Relaxed point defects in YScO4 (Cm)

Each is one defect in a periodic cell, named by the atoms that it adds and removes. Nearby atoms may have rearranged, and its site needn't be the most stable one. Unless it was free, the lattice is the bulk crystal's, which may come from another functional.

One Y vacancy (O52Sc13Y12, charge -3), loosely relaxed in r2SCAN:
77
Lattice="6.6865 7.1166 -0.0173 7.2988 -3.5583 -5.931 -2.731 8.8957 -5.905" pbc="T T T"
O 9.952 10.574 -11.194
O 7.92 7.199 -9.53
O 4.627 8.92 -9.522
O 11.293 8.878 -9.542
O 7.872 10.718 -9.529
O 4.567 5.346 -9.328
Sc 6.619 5.352 -9.185
Sc 3.379 7.07 -9.184
Sc 10.017 7.148 -9.186
Sc 10.073 10.738 -9.195
Sc 6.689 12.461 -9.156
Sc 6.712 8.934 -9.149
O 5.997 14.203 -7.961
O 6 -0.027 -7.898
O 6.02 3.528 -7.912
O 2.643 5.341 -7.891
O 9.324 5.348 -7.942
O 6.011 7.162 -7.896
O 2.663 8.887 -7.925
O 9.356 8.926 -7.915
O 5.989 10.693 -7.881
O 11.322 7.106 -7.368
O 8.005 1.738 -7.323
O 4.697 3.518 -7.267
O 1.295 5.343 -7.281
O 7.979 5.336 -7.339
O 4.679 7.173 -7.267
O 1.311 8.9 -7.336
O 8.013 8.914 -7.306
O 4.635 10.699 -7.301
Y 3.951 5.347 -5.951
Y 10.682 5.311 -5.953
Y 7.315 -0.102 -5.924
Y 3.975 1.75 -5.927
Y 10.67 1.802 -5.943
Y 7.294 3.534 -5.946
Y 7.288 7.11 -5.94
Y 0.539 7.151 -5.91
Y 3.931 8.932 -5.914
Y 0.546 10.664 -5.919
Y 7.286 10.688 -5.924
Y 3.935 12.553 -5.919
O 9.45 0.027 -5.369
O 6.106 1.733 -5.384
O 2.748 3.538 -5.382
O 9.418 3.564 -5.399
O 6.083 5.332 -5.366
O 2.72 7.133 -5.373
O 9.427 7.097 -5.385
O 2.703 10.715 -5.378
O 6.071 12.454 -5.363
O 6.007 -1.663 -5.281
O 6.078 8.898 -5.346
O -0.477 8.909 -5.249
O 4 1.769 -3.665
O 7.308 3.516 -3.679
O 0.64 3.583 -3.654
O 3.934 5.314 -3.677
O 7.33 7.11 -3.674
O 3.924 8.943 -3.656
O 10.615 5.305 -3.649
O 0.631 7.046 -3.604
Sc 6.106 1.765 -3.255
Sc 2.731 -0.028 -3.228
Sc 2.746 3.556 -3.248
Sc -0.592 5.315 -3.221
Sc 6.084 5.371 -3.197
Sc 2.723 7.112 -3.244
Sc 6.084 8.853 -3.187
O 2.073 1.805 -2.069
O 5.327 7.116 -2.148
O 5.386 3.567 -2.017
O 2.052 5.316 -1.989
O 0.735 1.848 -1.48
O 7.383 5.274 -1.484
O 4.022 7.114 -1.489
O 4.031 3.564 -1.443

One Y vacancy (O52Sc13Y12, charge -2, atomic moments summing to 0.9 μB), loosely relaxed in r2SCAN:
77
Lattice="6.6865 7.1166 -0.0173 7.2988 -3.5583 -5.931 -2.731 8.8957 -5.905" pbc="T T T"
O 9.94 10.573 -11.199
O 7.93 7.183 -9.521
O 4.62 8.909 -9.52
O 11.288 8.876 -9.543
O 7.859 10.714 -9.524
O 4.559 5.348 -9.327
Sc 6.609 5.353 -9.191
Sc 3.377 7.068 -9.184
Sc 10.018 7.148 -9.171
Sc 10.069 10.743 -9.2
Sc 6.693 12.459 -9.161
Sc 6.707 8.923 -9.141
O 6.002 -0.012 -7.905
O 6.021 3.53 -7.919
O 9.356 5.314 -7.949
O 2.623 5.353 -7.894
O 6.015 7.154 -7.901
O 2.655 8.882 -7.922
O 9.358 8.928 -7.921
O 5.981 10.696 -7.888
O 5.939 14.233 -7.925
O 11.327 7.108 -7.366
O 8.032 1.734 -7.33
O 4.695 3.521 -7.279
O 8.012 5.324 -7.343
O 1.275 5.365 -7.293
O 4.686 7.174 -7.269
O 1.301 8.898 -7.337
O 8.018 8.921 -7.308
O 4.629 10.704 -7.305
Y 7.304 3.523 -5.966
Y 3.957 5.349 -5.969
Y 7.292 7.117 -5.954
Y 7.302 -0.117 -5.919
Y 3.975 1.766 -5.935
Y 10.654 1.767 -5.915
Y 10.658 5.339 -5.925
Y 0.534 7.16 -5.904
Y 3.94 8.93 -5.92
Y 0.553 10.648 -5.906
Y 7.297 10.7 -5.942
Y 3.918 12.544 -5.906
O 9.441 0.003 -5.364
O 6.109 1.732 -5.382
O 2.756 3.563 -5.369
O 9.433 3.557 -5.404
O 6.093 5.319 -5.394
O 2.713 7.132 -5.375
O 9.421 7.12 -5.379
O 6.09 8.918 -5.365
O 2.717 10.695 -5.356
O 6.061 12.458 -5.365
O 5.989 -1.676 -5.281
O -0.503 8.91 -5.253
O 3.989 1.773 -3.664
O 7.306 3.536 -3.682
O 0.64 3.579 -3.653
O 3.975 5.363 -3.669
O 7.289 7.109 -3.682
O 10.58 5.322 -3.639
O 0.632 7.051 -3.611
O 3.972 8.876 -3.639
Sc 6.103 1.747 -3.253
Sc 6.102 5.312 -3.256
Sc 2.697 7.11 -3.279
Sc 2.729 -0.008 -3.23
Sc 2.757 3.558 -3.245
Sc -0.604 5.326 -3.221
Sc 6.127 8.912 -3.223
O 2.056 1.808 -2.062
O 5.349 7.102 -2.064
O 5.384 3.554 -2.025
O 2.078 5.337 -2.001
O 0.721 1.818 -1.48
O 7.337 5.316 -1.491
O 4.034 3.552 -1.44
O 4.131 7.106 -1.418

One Sc vacancy (O52Sc12Y13, charge -3), loosely relaxed in r2SCAN:
77
Lattice="6.6865 7.1166 -0.0173 7.2988 -3.5583 -5.931 -2.731 8.8957 -5.905" pbc="T T T"
Y 4.561 5.345 -11.792
O 10.03 10.625 -11.333
O 4.217 5.349 -9.627
O 8.118 7.493 -9.617
O 4.527 8.897 -9.577
O 11.231 8.903 -9.598
O 7.923 10.695 -9.54
Sc 3.312 7.096 -9.185
Sc 10.044 7.183 -9.181
Sc 6.7 8.877 -9.151
Sc 10.031 10.698 -9.175
Sc 6.693 12.452 -9.147
O 9.383 5.338 -8.018
O 5.988 0.005 -7.931
O 2.643 8.903 -7.927
O 6.007 10.678 -7.927
O 5.984 14.215 -7.917
O 6.011 3.372 -7.84
O 2.607 5.35 -7.845
O 6.007 7.316 -7.838
O 9.379 8.959 -7.827
O 8.021 1.756 -7.328
O 4.653 3.539 -7.318
O 11.341 3.523 -7.323
O 1.26 5.356 -7.254
O 4.639 7.139 -7.344
O 11.338 7.157 -7.327
O 1.306 8.899 -7.304
O 8.013 8.927 -7.296
O 4.658 10.663 -7.342
O 8.248 5.348 -7.083
Y 7.313 3.576 -5.983
Y 10.542 5.344 -5.995
Y 3.974 5.351 -5.961
Y 7.313 7.115 -5.977
Y 7.253 0.006 -5.942
Y 10.643 1.742 -5.909
Y 3.96 1.809 -5.898
Y 3.967 8.88 -5.945
Y 7.286 10.683 -5.918
Y 3.923 12.429 -5.94
Y 0.582 7.137 -5.842
Y 0.578 10.65 -5.846
O -0.622 8.897 -5.536
O 6.006 -1.732 -5.433
O 9.363 0.005 -5.399
O 9.442 3.504 -5.355
O 6.097 5.345 -5.369
O 2.777 7.128 -5.391
O 2.765 10.624 -5.404
O 6.025 12.429 -5.399
O 6.083 1.805 -5.341
O 2.735 3.588 -5.334
O 9.442 7.178 -5.328
O 6.093 8.896 -5.347
O 7.312 3.567 -3.656
O 3.993 5.322 -3.653
O 10.596 5.33 -3.67
O 0.815 6.748 -3.686
O 3.965 1.803 -3.615
O 0.62 3.538 -3.626
O 7.306 7.104 -3.646
O 3.994 8.878 -3.65
Sc 2.748 7.063 -3.25
Sc 2.728 0.003 -3.197
Sc 6.081 1.763 -3.239
Sc 2.727 3.561 -3.215
Sc 6.095 5.332 -3.243
Sc -0.601 5.355 -3.229
Sc 6.063 8.889 -3.239
O 2.028 1.804 -1.994
O 5.39 3.544 -2.02
O 5.389 7.1 -1.99
O 2.091 5.269 -1.922
O 0.675 1.793 -1.415
O 4.052 3.53 -1.408
O 7.365 5.323 -1.429

One Sc vacancy (O52Sc12Y13, charge -2, atomic moments summing to 0.9 μB), relaxed in r2SCAN:
77
Lattice="6.6865 7.1166 -0.0173 7.2988 -3.5583 -5.931 -2.731 8.8957 -5.905" pbc="T T T"
Y 4.572 5.348 -11.799
O 10.028 10.631 -11.344
O 4.222 5.351 -9.629
O 8.114 7.501 -9.608
O 4.547 8.891 -9.582
O 11.231 8.913 -9.6
O 7.912 10.697 -9.556
Sc 3.307 7.098 -9.211
Sc 10.053 7.18 -9.18
Sc 6.714 8.912 -9.189
Sc 10.016 10.706 -9.206
Sc 6.697 12.459 -9.139
O 9.344 5.343 -7.992
O 5.982 0.006 -7.933
O 2.662 8.889 -7.924
O 6.009 10.677 -7.927
O 5.99 14.212 -7.914
O 5.988 3.357 -7.809
O 2.625 5.353 -7.844
O 6.011 7.321 -7.81
O 9.364 8.97 -7.828
O 4.647 3.547 -7.36
O 4.68 7.129 -7.375
O 8.01 1.769 -7.324
O 11.333 3.537 -7.335
O 1.28 5.351 -7.252
O 11.333 7.155 -7.329
O 1.326 8.891 -7.301
O 8.011 8.917 -7.287
O 4.662 10.659 -7.339
O 8.189 5.349 -7.117
Y 7.262 0.011 -5.952
Y 10.57 5.342 -5.986
Y 3.961 1.795 -5.883
Y 10.643 1.754 -5.933
Y 7.32 3.572 -5.945
Y 3.957 5.335 -5.927
Y 7.327 7.107 -5.921
Y 3.957 8.891 -5.931
Y 0.578 10.65 -5.853
Y 7.282 10.682 -5.92
Y 3.923 12.435 -5.95
Y 0.583 7.135 -5.848
O -0.611 8.897 -5.546
O 6.015 -1.725 -5.438
O 9.374 0.016 -5.411
O 9.442 3.523 -5.358
O 6.084 5.339 -5.365
O 2.79 7.123 -5.387
O 6.087 8.884 -5.352
O 2.767 10.631 -5.395
O 6.025 12.424 -5.401
O 6.082 1.806 -5.341
O 2.736 3.571 -5.329
O 9.453 7.165 -5.326
O 7.319 3.565 -3.65
O 10.607 5.331 -3.671
O 0.804 6.754 -3.685
O 3.966 1.786 -3.612
O 0.61 3.532 -3.63
O 3.981 5.316 -3.642
O 7.31 7.101 -3.636
O 3.978 8.889 -3.641
Sc -0.592 5.338 -3.25
Sc 2.734 -0.001 -3.18
Sc 6.085 1.759 -3.235
Sc 2.722 3.552 -3.208
Sc 6.09 5.33 -3.233
Sc 2.738 7.065 -3.245
Sc 6.056 8.887 -3.233
O 2.029 1.802 -1.994
O 5.389 3.542 -2.026
O 5.383 7.103 -1.994
O 2.072 5.277 -1.933
O 0.677 1.795 -1.417
O 4.053 3.529 -1.41
O 7.37 5.323 -1.43

One O vacancy (O51Sc13Y13, charge +2), loosely relaxed in r2SCAN:
77
Lattice="6.6865 7.1166 -0.0173 7.2988 -3.5583 -5.931 -2.731 8.8957 -5.905" pbc="T T T"
O 9.996 10.637 -11.264
O 4.748 5.362 -9.701
O 7.79 6.928 -9.737
O 11.296 8.881 -9.577
O 7.905 10.65 -9.558
O 4.546 8.894 -9.535
Sc 10.046 7.085 -9.197
Sc 6.649 8.879 -9.171
Sc 10.02 10.614 -9.17
Sc 6.704 12.417 -9.156
Sc 3.328 7.159 -9.145
Sc 6.682 5.333 -8.946
O 2.702 5.322 -7.979
O 9.333 8.83 -7.983
O 6.019 -0.025 -7.929
O 6.002 3.517 -7.874
O 9.336 5.331 -7.94
O 5.99 7.147 -7.862
O 5.994 10.656 -7.928
O 6.038 14.25 -7.921
O 2.595 8.9 -7.845
O 7.996 1.819 -7.359
O 11.352 7.108 -7.366
O 7.986 8.818 -7.395
O 4.637 3.553 -7.343
O 11.412 3.573 -7.298
O 1.375 5.273 -7.346
O 8.031 5.333 -7.255
O 4.624 7.109 -7.333
O 4.656 10.67 -7.316
O 1.247 8.906 -7.236
O 5.008 14.461 -6.885
Y 10.596 1.796 -5.952
Y 13.704 3.577 -5.999
Y 0.636 6.997 -6.013
Y 7.302 10.611 -5.954
Y 0.659 10.793 -6.016
Y 7.282 0.009 -5.941
Y 3.966 1.776 -5.936
Y 7.291 3.543 -5.897
Y 3.923 5.323 -5.948
Y 10.575 5.372 -5.942
Y 7.288 7.117 -5.899
Y 3.94 8.901 -5.927
Y 4.017 12.475 -5.918
O 9.413 0.027 -5.385
O 2.734 3.534 -5.369
O 9.422 3.56 -5.356
O 6.059 5.33 -5.383
O 2.72 7.101 -5.367
O 9.417 7.154 -5.353
O 2.739 10.724 -5.374
O 6.15 12.374 -5.358
O 6.014 -1.725 -5.344
O 6.085 1.781 -5.338
O 6.065 8.875 -5.34
O 0.501 7.288 -3.783
O 3.953 5.348 -3.663
O 3.971 1.801 -3.607
O 0.636 3.506 -3.604
O 7.3 3.585 -3.609
O 10.618 5.344 -3.631
O 7.3 7.095 -3.619
O 3.934 8.896 -3.646
Sc 2.737 3.573 -3.255
Sc 6.048 5.336 -3.309
Sc 2.728 7.143 -3.271
Sc 2.741 0.01 -3.224
Sc 6.074 1.798 -3.219
Sc -0.606 5.32 -3.232
Sc 6.096 8.9 -3.248
O 2.028 5.391 -2.06
O 5.393 7.1 -2.11
O 2.069 1.769 -1.994
O 5.429 3.634 -1.988
O 4.071 3.639 -1.421
O 0.827 1.68 -1.209

One O vacancy (O51Sc13Y13, charge -2), loosely relaxed in r2SCAN:
77
Lattice="6.6865 7.1166 -0.0173 7.2988 -3.5583 -5.931 -2.731 8.8957 -5.905" pbc="T T T"
Y 4.554 5.372 -11.793
O 10.013 10.695 -11.315
O 4.523 5.383 -9.556
O 4.556 8.895 -9.586
O 11.266 8.958 -9.599
O 7.892 10.678 -9.581
O 8.003 7.116 -9.534
Sc 3.318 7.127 -9.189
Sc 6.669 8.898 -9.174
Sc 10.038 10.735 -9.193
Sc 10.143 7.24 -9.108
Sc 6.674 12.439 -9.148
Sc 6.927 5.344 -9.007
O 6.211 0.025 -8.111
O 6.062 3.533 -7.992
O 9.316 9.092 -7.976
O 2.647 5.352 -7.93
O 6.033 7.14 -7.939
O 2.667 8.881 -7.917
O 5.996 10.665 -7.935
O 5.988 14.225 -7.862
O 4.723 3.54 -7.375
O 8 8.904 -7.359
O 8.061 1.814 -7.322
O 11.227 3.605 -7.322
O 1.313 5.334 -7.306
O 4.685 7.119 -7.349
O 1.347 8.877 -7.262
O 4.652 10.676 -7.336
O 8.146 5.322 -7.19
O 10.611 6.983 -7.248
Y 7.23 -0.003 -6.06
Y 3.925 1.671 -6.005
Y 10.602 1.768 -5.953
Y 7.292 3.614 -5.989
Y 3.975 5.298 -5.987
Y 7.348 10.644 -5.957
Y 10.426 5.361 -5.941
Y 0.62 7.107 -5.876
Y 7.299 7.077 -5.939
Y 3.931 8.894 -5.93
Y 0.637 10.665 -5.882
Y 3.973 12.468 -5.931
O 5.988 -1.753 -5.4
O 9.4 -0.034 -5.381
O 6.066 1.776 -5.412
O 2.822 3.523 -5.441
O 2.775 7.056 -5.42
O 2.777 10.706 -5.414
O 9.376 3.489 -5.324
O 6.049 5.348 -5.327
O -0.582 8.889 -5.287
O 6.045 8.915 -5.345
O 6.116 12.427 -5.339
O 9.306 7.178 -5.127
O 0.833 3.5 -3.751
O 3.971 5.312 -3.663
O 4.01 1.774 -3.624
O 7.286 3.582 -3.64
O 10.597 5.316 -3.632
O 7.224 7.09 -3.571
O 0.779 7.195 -3.615
O 3.818 8.86 -3.638
Sc 6.081 1.783 -3.275
Sc 2.816 3.504 -3.284
Sc 2.819 7.031 -3.293
Sc -0.564 5.207 -3.166
Sc 6.079 5.359 -3.222
Sc 6.046 8.987 -3.189
Sc 2.678 -0.005 -3.136
O 2.077 1.755 -1.95
O 5.395 3.566 -1.996
O 2.087 5.306 -2.024
O 5.297 7.171 -1.964
O 0.724 1.727 -1.38
O 4.05 3.55 -1.395
O 7.372 5.366 -1.365

One O vacancy (O51Sc13Y13, charge -4), loosely relaxed in r2SCAN:
77
Lattice="6.6865 7.1166 -0.0173 7.2988 -3.5583 -5.931 -2.731 8.8957 -5.905" pbc="T T T"
O 9.974 10.706 -11.343
O 4.51 5.373 -9.591
O 4.559 8.907 -9.588
O 11.267 8.952 -9.601
O 7.89 10.689 -9.579
O 7.996 7.125 -9.547
Sc 3.33 7.123 -9.198
Sc 6.681 8.916 -9.194
Sc 10.017 10.748 -9.225
Sc 10.141 7.219 -9.135
Sc 6.635 12.448 -9.067
Sc 6.9 5.335 -9.018
O 6.254 -0.006 -8.092
O 6.075 3.515 -7.998
O 6.024 7.159 -7.954
O 9.322 9.093 -7.999
O 2.661 5.338 -7.924
O 2.681 8.893 -7.909
O 5.995 10.652 -7.914
O 6.046 14.212 -7.836
O 4.732 3.556 -7.385
O 4.672 7.118 -7.369
O 8.005 8.91 -7.38
O 8.067 1.815 -7.277
O 1.342 5.317 -7.265
O 10.621 6.973 -7.299
O 4.655 10.67 -7.304
O 10.532 3.679 -7.233
O 8.049 5.363 -7.181
O 1.365 8.887 -7.241
O 4.704 14.216 -7.24
Y 3.969 1.668 -6.054
Y 7.244 -0.004 -6.049
Y 10.523 1.885 -6.023
Y 3.968 5.302 -5.966
Y 10.417 5.349 -5.952
Y 7.271 3.659 -5.947
Y 7.347 7.077 -5.947
Y 3.937 8.883 -5.919
Y 7.341 10.615 -5.944
Y 0.621 10.687 -5.891
Y 3.967 12.474 -5.916
Y 0.635 7.114 -5.843
O 2.829 3.492 -5.47
O 5.994 -1.754 -5.419
O 9.397 -0.005 -5.382
O 6.091 1.788 -5.422
O 2.785 7.061 -5.446
O 2.765 10.71 -5.43
O 6.026 5.391 -5.299
O -0.591 8.896 -5.308
O 6.05 8.859 -5.344
O 6.13 12.411 -5.33
O 9.396 7.228 -5.181
O 9.263 3.538 -5.121
O 0.836 3.453 -3.78
O 3.939 5.271 -3.666
O 7.442 7.031 -3.688
O 3.825 8.892 -3.664
O 4.051 1.788 -3.635
O 7.231 3.568 -3.569
O 10.642 5.328 -3.607
O 0.781 7.213 -3.599
Sc 6.093 1.818 -3.263
Sc 2.817 3.476 -3.302
Sc 2.756 -0.013 -3.18
Sc -0.526 5.152 -3.151
Sc 6.076 5.48 -3.154
Sc 2.867 7.019 -3.181
Sc 6.043 8.846 -3.138
O 2.017 5.14 -2.088
O 5.555 7.139 -2.11
O 2.136 1.756 -1.977
O 5.389 3.595 -1.965
O 0.803 1.766 -1.37
O 4.036 3.577 -1.372
Y 6.638 7.148 -0.097

One O vacancy (O51Sc13Y13, charge -1, atomic moments summing to 0.9 μB), loosely relaxed in r2SCAN:
77
Lattice="6.6865 7.1166 -0.0173 7.2988 -3.5583 -5.931 -2.731 8.8957 -5.905" pbc="T T T"
Y 4.558 5.369 -11.793
O 10.022 10.692 -11.302
O 4.558 8.894 -9.579
O 11.269 8.945 -9.586
O 7.907 10.662 -9.566
O 4.547 5.368 -9.544
O 8.008 7.114 -9.531
Sc 3.326 7.119 -9.18
Sc 6.675 8.9 -9.168
Sc 10.034 10.724 -9.177
Sc 10.126 7.227 -9.128
Sc 6.681 12.444 -9.145
Sc 6.888 5.351 -9.04
O 6.147 -0.001 -8.099
O 6.046 3.555 -7.964
O 2.642 5.347 -7.925
O 6.028 7.126 -7.94
O 2.666 8.889 -7.921
O 9.325 9.017 -7.939
O 5.994 10.665 -7.929
O 5.991 14.241 -7.883
O 4.703 3.548 -7.361
O 8.023 1.786 -7.338
O 11.236 3.593 -7.337
O 1.306 5.328 -7.306
O 10.937 7.033 -7.263
O 4.681 7.115 -7.346
O 1.34 8.892 -7.28
O 7.987 8.902 -7.349
O 4.651 10.674 -7.329
O 8.237 5.34 -7.215
Y 7.228 -0.007 -6.008
Y 3.954 1.725 -5.959
Y 7.326 3.62 -5.99
Y 3.961 5.307 -5.974
Y 10.455 5.36 -5.952
Y 7.301 7.063 -5.964
Y 10.616 1.764 -5.943
Y 0.614 7.115 -5.905
Y 3.92 8.893 -5.929
Y 7.306 10.645 -5.942
Y 0.628 10.671 -5.889
Y 3.962 12.468 -5.94
O 6 -1.772 -5.386
O 9.395 -0.033 -5.379
O 6.088 1.798 -5.395
O 2.768 3.536 -5.399
O 2.755 7.066 -5.407
O 2.768 10.708 -5.38
O 6.1 12.445 -5.35
O 9.406 3.491 -5.322
O 6.052 5.336 -5.345
O -0.579 8.896 -5.286
O 6.036 8.89 -5.343
O 9.344 7.184 -5.22
O 0.726 3.525 -3.686
O 3.96 5.316 -3.658
O 3.997 1.786 -3.624
O 7.302 3.588 -3.64
O 10.6 5.331 -3.648
O 0.721 7.144 -3.618
O 7.247 7.095 -3.608
O 3.805 8.859 -3.617
Sc 6.089 1.791 -3.268
Sc 2.772 3.518 -3.254
Sc 2.786 7.02 -3.284
Sc 2.702 0.004 -3.18
Sc -0.586 5.293 -3.211
Sc 6.082 5.346 -3.236
Sc 6.034 8.899 -3.224
O 2.058 1.759 -1.963
O 5.395 3.565 -2.003
O 2.064 5.298 -2.006
O 5.305 7.153 -1.972
O 0.703 1.743 -1.398
O 4.051 3.551 -1.402
O 7.376 5.373 -1.383

One O vacancy (O51Sc13Y13, charge -3, atomic moments summing to 0.9 μB), loosely relaxed in r2SCAN:
77
Lattice="6.6865 7.1166 -0.0173 7.2988 -3.5583 -5.931 -2.731 8.8957 -5.905" pbc="T T T"
O 9.994 10.696 -11.332
O 4.504 5.38 -9.582
O 4.559 8.903 -9.584
O 11.27 8.961 -9.6
O 7.892 10.691 -9.582
O 8.004 7.118 -9.537
Sc 3.324 7.123 -9.197
Sc 6.677 8.909 -9.186
Sc 10.025 10.744 -9.212
Sc 10.148 7.232 -9.12
Sc 6.651 12.446 -9.107
Sc 6.926 5.34 -9.011
O 6.224 0.025 -8.106
O 6.066 3.531 -8.001
O 9.318 9.097 -7.987
O 2.656 5.347 -7.925
O 6.031 7.146 -7.948
O 2.674 8.884 -7.913
O 5.995 10.662 -7.927
O 6.02 14.211 -7.84
O 4.726 3.55 -7.382
O 4.68 7.115 -7.36
O 8.001 8.907 -7.369
O 8.059 1.816 -7.302
O 1.331 5.331 -7.28
O 10.602 6.976 -7.269
O 4.654 10.674 -7.32
O 10.873 3.646 -7.246
O 8.102 5.338 -7.171
O 1.358 8.88 -7.245
Y 7.234 0.001 -6.054
Y 3.941 1.662 -6.028
Y 10.566 1.842 -5.995
Y 7.267 3.626 -5.969
Y 13.938 3.591 -5.972
Y 3.964 5.299 -5.976
Y 10.417 5.339 -5.955
Y 7.343 10.632 -5.956
Y 7.319 7.078 -5.942
Y 3.931 8.888 -5.925
Y 0.63 10.679 -5.884
Y 3.971 12.472 -5.923
Y 0.637 7.115 -5.847
O 2.82 3.502 -5.453
O 5.996 -1.746 -5.409
O 9.397 -0.019 -5.379
O 6.07 1.777 -5.417
O 2.79 7.057 -5.418
O 2.769 10.711 -5.423
O 6.035 5.367 -5.313
O -0.596 8.892 -5.296
O 6.048 8.891 -5.349
O 6.129 12.425 -5.328
O 9.29 3.508 -5.209
O 9.339 7.204 -5.145
O 0.824 3.468 -3.768
O 3.958 5.277 -3.664
O 3.834 8.894 -3.657
O 4.028 1.776 -3.624
O 7.245 3.574 -3.603
O 10.618 5.317 -3.62
O 7.345 7.052 -3.616
O 0.8 7.217 -3.593
Sc 6.084 1.794 -3.27
Sc 2.809 3.483 -3.29
Sc -0.547 5.195 -3.157
Sc 6.071 5.38 -3.204
Sc 2.875 7.023 -3.206
Sc 6.04 8.959 -3.183
Sc 2.72 -0.015 -3.15
O 2.046 5.209 -2.066
O 5.52 7.151 -2.137
O 2.105 1.755 -1.96
O 5.387 3.573 -1.977
O 0.76 1.755 -1.377
O 4.038 3.562 -1.384
O 7.403 5.339 -1.354

One interstitial Y atom (O52Sc13Y14, charge +3), loosely relaxed in r2SCAN:
79
Lattice="6.6865 7.1166 -0.0173 7.2988 -3.5583 -5.931 -2.731 8.8957 -5.905" pbc="T T T"
Y 4.54 5.384 -11.776
O 10.058 10.676 -11.265
O 7.918 7.114 -9.558
O 4.635 8.758 -9.576
O 7.911 10.657 -9.557
O 4.533 5.344 -9.521
O 11.235 8.9 -9.521
Sc 3.311 7.048 -9.158
Sc 10.006 7.083 -9.165
Sc 6.772 8.832 -9.175
Sc 10.028 10.662 -9.164
Sc 6.746 12.406 -9.173
Sc 6.664 5.354 -9.149
O 2.592 5.322 -7.982
O 9.316 8.882 -7.984
O 5.976 10.641 -7.982
O 5.971 -0.001 -7.925
O 5.945 3.599 -7.89
O 9.321 5.321 -7.926
O 5.992 7.097 -7.897
O 2.675 8.791 -7.866
O 11.325 7.047 -7.353
O 7.905 1.771 -7.324
O 1.305 5.336 -7.268
O 7.979 5.363 -7.338
O 4.641 7.151 -7.337
O 1.324 8.913 -7.325
O 8.006 8.879 -7.318
O 4.622 3.592 -7.249
O 4.699 10.655 -7.238
O 4.819 14.26 -7.074
Y 3.909 1.671 -6.073
Y 3.773 5.456 -6.061
Y 7.276 -0.002 -5.961
Y 7.372 3.575 -6.031
Y 10.625 5.293 -5.971
Y 7.267 7.117 -5.956
Y 7.261 10.652 -5.958
Y 10.665 1.758 -5.946
Y 0.512 7.153 -5.906
Y 3.939 8.889 -5.872
Y 0.61 10.688 -5.924
Y 3.957 12.439 -5.846
O 6.047 -1.759 -5.362
O 9.415 0.005 -5.399
O 9.435 3.517 -5.373
O 9.429 7.08 -5.415
O 2.646 7.181 -5.366
O 6.083 12.441 -5.356
O 6.083 1.859 -5.311
O 2.764 3.469 -5.256
O 6.07 8.88 -5.346
O -0.628 8.96 -5.324
O 2.737 10.677 -5.345
O 5.995 5.312 -5.225
Y 4.971 3.642 -4.005
O 3.663 5.31 -3.708
O 10.609 5.314 -3.661
O 7.465 7.281 -3.672
O 4.132 1.681 -3.644
O 0.455 3.594 -3.646
O 7.268 3.595 -3.627
O 0.548 7.132 -3.616
O 3.934 8.875 -3.617
Sc 2.887 0.072 -3.275
Sc 2.672 7.128 -3.251
Sc -0.688 5.398 -3.223
Sc 6.001 8.923 -3.233
Sc 6.371 1.429 -3.116
Sc 2.319 3.659 -3.11
Sc 6.713 5.625 -3.03
O 8.705 5.374 -2.113
O 2.049 1.836 -1.994
O 5.445 7.107 -2.035
O 5.429 3.664 -1.906
O 1.958 5.392 -1.944
O 4.021 3.583 -1.478
O 4.097 7.046 -1.461
O 0.694 1.79 -1.425

One interstitial Sc atom (O52Sc14Y13, charge +3), loosely relaxed in r2SCAN:
79
Lattice="6.6865 7.1166 -0.0173 7.2988 -3.5583 -5.931 -2.731 8.8957 -5.905" pbc="T T T"
Y 4.555 5.379 -11.782
O 10.038 10.694 -11.283
O 7.92 7.114 -9.56
O 4.633 8.789 -9.563
O 11.233 8.901 -9.559
O 7.899 10.675 -9.55
O 4.553 5.344 -9.526
Sc 6.68 5.345 -9.156
Sc 3.322 7.052 -9.156
Sc 10.02 7.097 -9.179
Sc 6.773 8.846 -9.166
Sc 10.025 10.672 -9.176
Sc 6.715 12.447 -9.153
O 2.618 5.325 -7.959
O 9.315 8.889 -7.999
O 5.978 10.659 -7.974
O 5.974 0.028 -7.922
O 5.964 3.571 -7.923
O 9.332 5.329 -7.926
O 6.006 7.103 -7.906
O 2.67 8.816 -7.884
O 7.962 1.757 -7.359
O 11.325 7.074 -7.35
O 4.633 3.564 -7.301
O 1.307 5.34 -7.296
O 7.989 5.359 -7.338
O 4.66 7.152 -7.33
O 1.322 8.915 -7.333
O 8.024 8.885 -7.29
O 4.712 10.648 -7.21
O 4.711 14.272 -7.214
Y 3.86 1.699 -6.069
Y 7.26 0.008 -5.952
Y 7.357 3.558 -6.048
Y 3.862 5.415 -6.048
Y 10.645 1.769 -5.929
Y 10.622 5.317 -5.945
Y 0.563 7.133 -5.918
Y 7.259 7.103 -5.948
Y 3.943 8.877 -5.867
Y 0.608 10.682 -5.916
Y 7.281 10.678 -5.948
Y 3.928 12.455 -5.894
O 6.05 -1.759 -5.356
O 9.403 0.005 -5.391
O 9.407 7.099 -5.361
O 2.741 10.661 -5.357
O 6.069 12.46 -5.376
O 6.017 1.868 -5.305
O 9.401 3.543 -5.346
O 2.805 3.553 -5.275
O 6.019 5.248 -5.289
O 2.702 7.11 -5.324
O -0.612 8.918 -5.337
O 6.081 8.893 -5.349
Sc 5.054 3.549 -4.06
O 4.021 1.858 -3.624
O 7.147 3.55 -3.625
O 0.533 3.588 -3.64
O 4.011 5.231 -3.624
O 10.619 5.329 -3.647
O 0.589 7.127 -3.615
O 7.355 7.22 -3.644
O 3.942 8.88 -3.619
Sc 2.802 0.033 -3.24
Sc -0.67 5.384 -3.243
Sc 2.691 7.134 -3.225
Sc 6.021 8.959 -3.231
Sc 6.38 1.472 -3.079
Sc 2.455 3.577 -3.11
Sc 6.348 5.646 -3.072
O 8.702 5.356 -2.085
O 2.027 1.788 -1.991
O 5.374 3.56 -1.992
O 2.018 5.365 -1.987
O 5.384 7.19 -1.969
O 0.678 1.792 -1.412
O 4.028 3.563 -1.401
O 4.031 7.087 -1.433
